Relaxed structures from a DFT study of the fcc Rh(001) / 4 atomic planes of rock-salt TiN(001) / fcc Rh(001) junction

They can include metastable forms and reference structures, such as a clean host or a free molecule. Learned potentials proposed many of the starting structures, and made any amorphous part.

The stack (N16Rh50Ti16), relaxed in r2SCAN under constraints:
82
Lattice="6.0015 0 0 0 6.0015 0 0 0 40" pbc="T T F"
Rh 1.8 0.6 6.5
Rh 5.401 1.8 6.5
Rh 3.001 3.001 6.5
Rh 0.6 4.201 6.5
Rh 4.201 5.401 6.5
Rh 0 0 8.403
Rh 3.601 1.2 8.403
Rh 1.2 2.401 8.403
Rh 4.801 3.601 8.403
Rh 2.401 4.801 8.403
Rh 1.803 0.606 10.281
Rh 5.401 1.8 10.311
Rh 2.999 2.995 10.281
Rh 0.598 4.206 10.312
Rh 4.203 5.396 10.313
Rh 0.052 0.031 12.22
Rh 3.562 1.222 12.211
Rh 1.238 2.379 12.212
Rh 4.752 3.568 12.222
Rh 2.4 4.801 12.195
Rh 5.402 1.8 14.046
Rh 0.587 4.198 13.962
Rh 4.214 5.405 13.956
Rh 1.84 0.537 14.344
Rh 2.962 3.067 14.342
Ti 3.929 1.752 16.325
Ti 0.874 1.886 16.315
Ti 3.935 4.761 16.328
Ti 0.858 4.876 16.337
N 2.385 0.322 16.401
N 2.413 3.313 16.399
N 5.399 0.297 16.542
N 5.398 3.339 16.545
Ti 2.393 0.318 18.521
N 0.906 1.823 18.482
N 3.893 1.813 18.483
Ti 2.405 3.318 18.521
N 0.905 4.819 18.527
N 3.892 4.818 18.529
Ti 5.399 0.321 18.552
Ti 5.401 3.315 18.552
Ti 0.895 1.816 20.642
Ti 3.904 1.818 20.641
N 2.399 0.31 20.665
N 5.404 0.311 20.711
N 2.399 3.325 20.665
N 5.395 3.325 20.711
Ti 0.898 4.813 20.67
Ti 3.899 4.825 20.673
N 0.919 1.819 22.649
N 3.879 1.818 22.653
N 0.894 4.804 22.794
N 3.904 4.832 22.791
Ti 5.467 0.342 22.876
Ti 2.456 0.357 22.858
Ti 2.341 3.282 22.862
Ti 5.334 3.289 22.869
Rh 4.121 5.372 24.849
Rh 0.649 4.257 24.852
Rh 5.384 1.814 25.143
Rh 1.783 0.627 25.232
Rh 2.986 3.002 25.237
Rh 3.616 1.163 26.972
Rh 1.15 2.465 26.971
Rh 4.806 3.654 26.981
Rh 2.384 4.816 26.997
Rh 5.964 5.978 26.98
Rh 1.788 0.615 28.879
Rh 5.384 1.814 28.882
Rh 2.979 3.014 28.878
Rh 0.578 4.216 28.91
Rh 4.19 5.414 28.91
Rh 5.985 0.014 30.788
Rh 3.584 1.214 30.788
Rh 1.184 2.415 30.788
Rh 4.784 3.615 30.788
Rh 2.384 4.815 30.788
Rh 1.784 0.614 32.691
Rh 5.385 1.814 32.691
Rh 2.984 3.015 32.691
Rh 0.583 4.215 32.691
Rh 4.184 5.415 32.691

The stack (N16Rh50Ti16), relaxed in r2SCAN under constraints:
82
Lattice="6.0015 0 0 0 6.0015 0 0 0 40" pbc="T T F"
Rh 1.8 0.6 6.5
Rh 5.401 1.8 6.5
Rh 3.001 3.001 6.5
Rh 0.6 4.201 6.5
Rh 4.201 5.401 6.5
Rh 0 0 8.403
Rh 3.601 1.2 8.403
Rh 1.2 2.401 8.403
Rh 4.801 3.601 8.403
Rh 2.401 4.801 8.403
Rh 1.795 0.601 10.282
Rh 5.407 1.799 10.281
Rh 3.006 3.001 10.313
Rh 0.6 4.201 10.31
Rh 4.196 5.401 10.313
Rh 0.021 0.039 12.211
Rh 3.602 1.2 12.196
Rh 1.179 2.363 12.211
Rh 4.834 3.55 12.221
Rh 2.367 4.852 12.222
Rh 2.998 3.014 13.956
Rh 4.204 5.387 13.958
Rh 0.6 4.2 14.05
Rh 1.867 0.643 14.342
Rh 5.335 1.759 14.346
Ti 0.67 2.741 16.314
Ti 3.662 2.755 16.342
Ti 0.544 5.684 16.319
Ti 3.551 5.679 16.343
N 2.098 1.199 16.403
N 5.117 1.228 16.406
N 2.121 4.216 16.543
N 5.095 4.213 16.538
Ti 2.105 1.198 18.525
Ti 5.11 1.23 18.523
N 0.61 2.709 18.516
N 3.606 2.706 18.497
N 0.603 5.719 18.516
N 3.609 5.723 18.497
Ti 2.103 4.2 18.553
Ti 5.112 4.228 18.554
Ti 3.622 2.709 20.644
Ti 3.593 5.721 20.644
N 2.102 1.21 20.683
N 5.113 1.217 20.682
Ti 0.623 2.71 20.674
N 2.098 4.216 20.7
N 5.116 4.213 20.7
Ti 0.591 5.718 20.673
N 3.606 2.728 22.656
N 3.609 5.7 22.655
N 0.621 2.705 22.793
N 0.592 5.724 22.794
Ti 2.135 1.15 22.884
Ti 5.078 1.277 22.882
Ti 2.146 4.159 22.856
Ti 5.07 4.27 22.857
Rh 1.168 2.487 24.853
Rh 0.047 5.954 24.853
Rh 3.609 1.22 25.152
Rh 4.796 3.616 25.242
Rh 2.422 4.826 25.239
Rh 1.77 0.642 26.987
Rh 5.448 1.799 26.987
Rh 2.957 2.989 26.976
Rh 0.609 4.221 27.003
Rh 4.26 5.454 26.976
Rh 0.01 0.026 28.916
Rh 3.609 1.221 28.887
Rh 1.206 2.415 28.917
Rh 4.808 3.626 28.884
Rh 2.41 4.816 28.884
Rh 1.808 0.62 30.794
Rh 5.409 1.82 30.794
Rh 3.009 3.021 30.794
Rh 0.608 4.221 30.794
Rh 4.209 5.421 30.794
Rh 0.008 0.02 32.697
Rh 3.609 1.22 32.697
Rh 1.208 2.421 32.697
Rh 4.809 3.621 32.697
Rh 2.409 4.821 32.697

The stack (N16Rh49Ti16), relaxed in r2SCAN under constraints:
81
Lattice="6.0015 0 0 0 6.0015 0 0 0 40" pbc="T T F"
Rh 1.8 0.6 6.5
Rh 5.401 1.8 6.5
Rh 3.001 3.001 6.5
Rh 0.6 4.201 6.5
Rh 4.201 5.401 6.5
Rh 0 0 8.403
Rh 3.601 1.2 8.403
Rh 1.2 2.401 8.403
Rh 4.801 3.601 8.403
Rh 2.401 4.801 8.403
Rh 1.802 0.599 10.313
Rh 5.41 1.779 10.309
Rh 2.98 2.993 10.308
Rh 0.621 4.209 10.31
Rh 4.19 5.423 10.31
Rh 4.801 3.601 12.034
Rh 3.593 1.208 12.21
Rh 1.192 2.393 12.207
Rh 2.408 4.805 12.216
Rh 0.006 5.996 12.208
Rh 1.796 0.581 14.257
Rh 4.782 0.569 14.374
Rh 1.79 3.58 14.375
Rh 4.785 3.575 14.406
Ti 0.269 2.066 16.213
Ti 3.28 2.093 16.212
Ti 0.293 5.06 16.213
Ti 3.303 5.083 16.214
N 1.789 0.576 16.303
N 4.785 0.574 16.392
N 1.789 3.576 16.395
N 4.785 3.574 16.431
Ti 1.788 0.578 18.418
Ti 4.784 0.571 18.422
N 0.289 2.068 18.356
N 3.282 2.073 18.386
Ti 1.788 3.58 18.424
Ti 4.787 3.57 18.427
N 0.291 5.079 18.355
N 3.286 5.08 18.385
N 1.794 0.575 20.543
N 4.779 0.573 20.549
Ti 0.285 2.081 20.517
Ti 3.277 2.075 20.549
Ti 0.293 5.073 20.517
Ti 3.293 5.072 20.547
N 1.791 3.578 20.564
N 4.783 3.572 20.568
N 0.287 2.055 22.524
N 0.286 5.096 22.517
Ti 4.822 0.519 22.729
Ti 1.745 0.628 22.725
N 3.275 2.082 22.662
Ti 4.819 3.51 22.742
Ti 1.761 3.642 22.75
N 3.3 5.069 22.666
Rh 2.738 2.294 24.718
Rh 3.863 4.827 24.722
Rh 0.301 3.558 25.019
Rh 5.114 1.163 25.109
Rh 1.488 5.957 25.107
Rh 0.952 1.791 26.844
Rh 5.651 5.327 26.842
Rh 3.301 0.56 26.871
Rh 4.462 2.981 26.854
Rh 2.138 4.138 26.854
Rh 5.103 1.154 28.752
Rh 2.702 2.365 28.785
Rh 0.3 3.559 28.754
Rh 3.899 4.754 28.783
Rh 1.498 5.965 28.752
Rh 3.301 0.559 30.662
Rh 0.9 1.759 30.662
Rh 4.501 2.959 30.662
Rh 2.1 4.16 30.662
Rh 5.701 5.36 30.662
Rh 5.101 1.159 32.564
Rh 2.701 2.359 32.564
Rh 0.3 3.56 32.564
Rh 3.901 4.76 32.564
Rh 1.5 5.96 32.564

The stack (N16Rh49Ti16), relaxed in r2SCAN under constraints:
81
Lattice="6.0015 0 0 0 6.0015 0 0 0 40" pbc="T T F"
Rh 1.8 0.6 6.5
Rh 5.401 1.8 6.5
Rh 3.001 3.001 6.5
Rh 0.6 4.201 6.5
Rh 4.201 5.401 6.5
Rh 0 0 8.403
Rh 3.601 1.2 8.403
Rh 1.2 2.401 8.403
Rh 4.801 3.601 8.403
Rh 2.401 4.801 8.403
Rh 1.803 0.606 10.28
Rh 5.401 1.8 10.309
Rh 2.998 2.995 10.28
Rh 0.598 4.206 10.312
Rh 4.203 5.396 10.312
Rh 0.051 0.032 12.22
Rh 3.562 1.222 12.21
Rh 1.239 2.379 12.21
Rh 4.75 3.568 12.22
Rh 2.401 4.802 12.192
Rh 5.402 1.801 14.042
Rh 0.588 4.197 13.954
Rh 4.214 5.405 13.954
Rh 1.838 0.534 14.344
Rh 2.964 3.068 14.342
Ti 3.925 1.739 16.318
Ti 0.868 1.871 16.314
Ti 3.933 4.751 16.335
Ti 0.856 4.86 16.335
N 2.384 0.311 16.4
N 2.408 3.298 16.398
N 5.397 0.284 16.542
N 5.395 3.325 16.543
Ti 2.389 0.308 18.514
Ti 5.391 0.306 18.545
N 0.9 1.807 18.493
N 3.892 1.802 18.499
Ti 2.406 3.305 18.515
Ti 5.399 3.299 18.545
N 0.903 4.806 18.513
N 3.889 4.804 18.519
Ti 0.896 1.81 20.635
Ti 3.895 1.8 20.637
Ti 0.898 4.809 20.639
Ti 3.894 4.802 20.644
N 2.397 0.3 20.676
N 5.392 0.301 20.706
N 2.401 3.307 20.676
N 5.394 3.312 20.706
N 0.898 1.805 22.628
N 3.894 1.804 22.666
N 0.898 4.805 22.669
Ti 2.38 0.297 22.85
Ti 5.39 0.321 22.848
Ti 2.403 3.287 22.849
Ti 5.413 3.314 22.848
N 3.893 4.805 22.758
Rh 0.898 1.802 24.655
Rh 3.898 1.811 24.686
Rh 0.893 4.805 24.688
Rh 3.895 4.812 24.805
Rh 5.685 5.43 26.85
Rh 3.282 0.615 26.851
Rh 4.498 3.028 26.851
Rh 2.098 4.217 26.857
Rh 0.89 1.824 27.03
Rh 3.892 4.824 28.749
Rh 1.499 0.001 28.753
Rh 5.07 1.215 28.753
Rh 2.711 2.43 28.754
Rh 0.28 3.646 28.753
Rh 3.291 0.623 30.659
Rh 0.89 1.823 30.659
Rh 4.491 3.023 30.659
Rh 2.09 4.224 30.659
Rh 5.691 5.424 30.659
Rh 1.49 0.023 32.561
Rh 5.091 1.223 32.561
Rh 2.691 2.423 32.561
Rh 0.29 3.623 32.561
Rh 3.891 4.824 32.561

The stack (N16Rh48Ti16), relaxed in r2SCAN under constraints:
80
Lattice="6.0015 0 0 0 6.0015 0 0 0 40" pbc="T T F"
Rh 1.8 0.6 6.5
Rh 5.401 1.8 6.5
Rh 3.001 3.001 6.5
Rh 0.6 4.201 6.5
Rh 4.201 5.401 6.5
Rh 0 0 8.403
Rh 3.601 1.2 8.403
Rh 1.2 2.401 8.403
Rh 4.801 3.601 8.403
Rh 2.401 4.801 8.403
Rh 1.801 0.602 10.313
Rh 5.411 1.779 10.309
Rh 2.98 2.992 10.309
Rh 0.621 4.207 10.308
Rh 4.192 5.423 10.31
Rh 4.801 3.601 12.033
Rh 3.597 1.206 12.212
Rh 1.193 2.394 12.214
Rh 2.407 4.807 12.209
Rh 0.009 5.995 12.207
Rh 1.818 0.6 14.257
Rh 4.821 0.6 14.374
Rh 1.83 3.59 14.374
Rh 4.83 3.596 14.405
Ti 0.308 2.088 16.215
Ti 3.318 2.114 16.215
Ti 0.334 5.08 16.214
Ti 3.344 5.105 16.214
N 1.826 0.596 16.303
N 4.827 0.596 16.392
N 1.827 3.597 16.392
N 4.827 3.596 16.429
Ti 1.822 0.596 18.413
Ti 4.827 0.6 18.418
N 0.328 2.092 18.376
N 3.322 2.095 18.371
Ti 1.826 3.592 18.418
Ti 4.832 3.597 18.421
N 0.331 5.099 18.37
N 3.325 5.102 18.366
Ti 0.331 2.096 20.518
Ti 3.328 2.091 20.512
Ti 0.326 5.102 20.512
Ti 3.322 5.098 20.509
N 1.825 0.601 20.554
N 4.832 0.598 20.56
N 1.822 3.595 20.56
N 4.829 3.592 20.564
N 3.327 2.096 22.538
N 0.327 5.097 22.538
N 3.328 5.097 22.501
N 0.325 2.096 22.627
Ti 1.844 0.604 22.715
Ti 4.836 0.579 22.717
Ti 1.819 3.614 22.715
Ti 4.809 3.589 22.716
Rh 3.329 5.095 24.526
Rh 3.319 2.098 24.556
Rh 0.333 5.093 24.556
Rh 0.319 2.105 24.673
Rh 0.902 0.318 26.721
Rh 4.505 1.506 26.726
Rh 2.092 2.719 26.716
Rh 5.689 3.906 26.716
Rh 3.296 5.114 26.897
Rh 2.686 0.935 28.62
Rh 0.296 2.115 28.617
Rh 3.905 3.292 28.621
Rh 1.475 4.505 28.621
Rh 5.117 5.72 28.622
Rh 0.895 0.313 30.527
Rh 4.496 1.513 30.527
Rh 2.096 2.713 30.527
Rh 5.697 3.914 30.527
Rh 3.296 5.114 30.527
Rh 2.696 0.913 32.43
Rh 0.295 2.113 32.43
Rh 3.896 3.313 32.43
Rh 1.496 4.514 32.43
Rh 5.096 5.714 32.43

The stack (N16Rh50Ti16), relaxed in r2SCAN under constraints:
82
Lattice="6.0015 0 0 0 6.0015 0 0 0 40" pbc="T T F"
Rh 1.8 0.6 6.5
Rh 5.401 1.8 6.5
Rh 3.001 3.001 6.5
Rh 0.6 4.201 6.5
Rh 4.201 5.401 6.5
Rh 0 0 8.403
Rh 3.601 1.2 8.403
Rh 1.2 2.401 8.403
Rh 4.801 3.601 8.403
Rh 2.401 4.801 8.403
Rh 1.802 0.601 10.305
Rh 5.401 1.801 10.306
Rh 3.001 3.001 10.276
Rh 0.6 4.2 10.305
Rh 4.2 5.401 10.305
Rh 3.601 1.24 12.213
Rh 1.239 2.401 12.215
Rh 4.763 3.601 12.214
Rh 2.4 4.762 12.212
Rh 0.001 6.001 12.213
Rh 1.801 0.589 14.036
Rh 5.41 1.801 14.037
Rh 0.592 4.2 14.039
Rh 4.201 5.409 14.037
Rh 3 2.996 14.404
Ti 1.431 1.543 16.335
Ti 4.58 4.48 16.312
Ti 1.536 4.586 16.349
Ti 4.475 1.433 16.352
N 3.008 0.006 16.475
N 0.004 3.011 16.477
N 3.007 3.013 16.454
N 0.001 0.005 16.593
N 1.506 1.513 18.508
N 4.501 1.511 18.524
Ti 3 3.017 18.517
N 1.507 4.509 18.526
Ti 0.01 -0.001 18.57
Ti 3.012 0.016 18.57
Ti 5.995 3.002 18.567
N 4.504 4.506 18.555
N 0.003 0.005 20.731
N 3.008 0.007 20.714
Ti 1.498 1.517 20.669
Ti 4.498 1.502 20.668
N 0.001 3.011 20.714
N 3.005 3.013 20.683
Ti 1.513 4.517 20.673
Ti 4.509 4.504 20.722
N 1.509 1.513 22.646
N 4.502 1.513 22.763
N 1.505 4.507 22.764
N 4.504 4.508 22.785
Ti 3.035 0.085 22.888
Ti 5.973 2.934 22.886
Ti 2.93 3.04 22.924
Ti 0.078 5.977 22.906
Rh 4.511 4.553 24.835
Rh 5.716 0.959 25.198
Rh 3.316 2.141 25.205
Rh 0.925 3.353 25.187
Rh 2.109 5.752 25.211
Rh 3.919 0.31 27.026
Rh 1.512 1.556 27.025
Rh 5.12 2.791 27.025
Rh 2.754 3.951 27.025
Rh 0.278 5.151 27.023
Rh 5.716 0.95 28.933
Rh 3.318 2.152 28.933
Rh 0.916 3.354 28.934
Rh 2.117 5.752 28.931
Rh 4.518 4.551 28.962
Rh 3.917 0.351 30.836
Rh 1.516 1.552 30.836
Rh 5.117 2.752 30.836
Rh 2.717 3.952 30.836
Rh 0.316 5.152 30.836
Rh 5.717 0.951 32.738
Rh 3.317 2.152 32.738
Rh 0.916 3.352 32.738
Rh 4.517 4.552 32.738
Rh 2.117 5.753 32.738

One of the parted halves (N16Rh25Ti16), relaxed in r2SCAN with the first 10 atoms held:
57
Lattice="6.0015 0 0 0 6.0015 0 0 0 40" pbc="T T F"
Rh 1.8 0.6 6.5
Rh 5.401 1.8 6.5
Rh 3.001 3.001 6.5
Rh 0.6 4.201 6.5
Rh 4.201 5.401 6.5
Rh 0 0 8.403
Rh 3.601 1.2 8.403
Rh 1.2 2.401 8.403
Rh 4.801 3.601 8.403
Rh 2.401 4.801 8.403
Rh 1.802 0.606 10.28
Rh 5.401 1.8 10.31
Rh 2.999 2.995 10.28
Rh 0.599 4.205 10.313
Rh 4.202 5.397 10.313
Rh 0.052 0.03 12.22
Rh 3.56 1.222 12.213
Rh 1.241 2.379 12.214
Rh 4.748 3.571 12.22
Rh 2.4 4.801 12.196
Rh 5.401 1.8 14.036
Rh 0.585 4.194 13.961
Rh 4.214 5.409 13.961
Rh 1.833 0.531 14.359
Rh 2.968 3.07 14.36
Ti 3.934 1.73 16.295
Ti 0.868 1.864 16.296
Ti 3.94 4.741 16.316
Ti 0.865 4.854 16.317
N 2.387 0.305 16.422
N 2.416 3.289 16.423
N 5.404 0.279 16.579
N 5.4 3.314 16.578
N 0.906 1.801 18.502
N 3.897 1.792 18.502
N 0.909 4.799 18.515
N 3.894 4.796 18.515
Ti 2.389 0.301 18.556
Ti 5.395 0.298 18.573
Ti 2.414 3.292 18.555
Ti 5.409 3.295 18.572
N 2.402 0.296 20.654
N 5.402 0.296 20.694
Ti 0.903 1.8 20.658
Ti 3.898 1.793 20.658
N 2.4 3.297 20.654
N 5.401 3.297 20.694
Ti 0.906 4.798 20.659
Ti 3.896 4.797 20.659
Ti 2.4 0.296 22.648
Ti 2.401 3.297 22.648
Ti 5.402 0.295 22.669
Ti 5.401 3.298 22.669
N 0.9 1.797 22.825
N 3.901 1.796 22.825
N 0.901 4.797 22.827
N 3.901 4.797 22.827

One of the parted halves (Rh25), relaxed in r2SCAN with the first 10 atoms held:
25
Lattice="6.0015 0 0 0 6.0015 0 0 0 40" pbc="T T F"
Rh 5.985 0.014 30.788
Rh 3.584 1.214 30.788
Rh 1.184 2.415 30.788
Rh 4.784 3.615 30.788
Rh 2.384 4.815 30.788
Rh 1.784 0.614 32.691
Rh 5.385 1.814 32.691
Rh 2.984 3.015 32.691
Rh 0.583 4.215 32.691
Rh 4.184 5.415 32.691
Rh 1.783 0.614 25.152
Rh 5.384 1.814 25.152
Rh 2.984 3.014 25.152
Rh 0.584 4.214 25.151
Rh 4.183 5.415 25.152
Rh 5.984 0.014 26.966
Rh 3.584 1.214 26.967
Rh 1.183 2.414 26.968
Rh 4.784 3.615 26.966
Rh 2.384 4.815 26.967
Rh 1.783 0.614 28.888
Rh 5.384 1.814 28.888
Rh 2.984 3.015 28.887
Rh 0.584 4.215 28.888
Rh 4.184 5.415 28.889
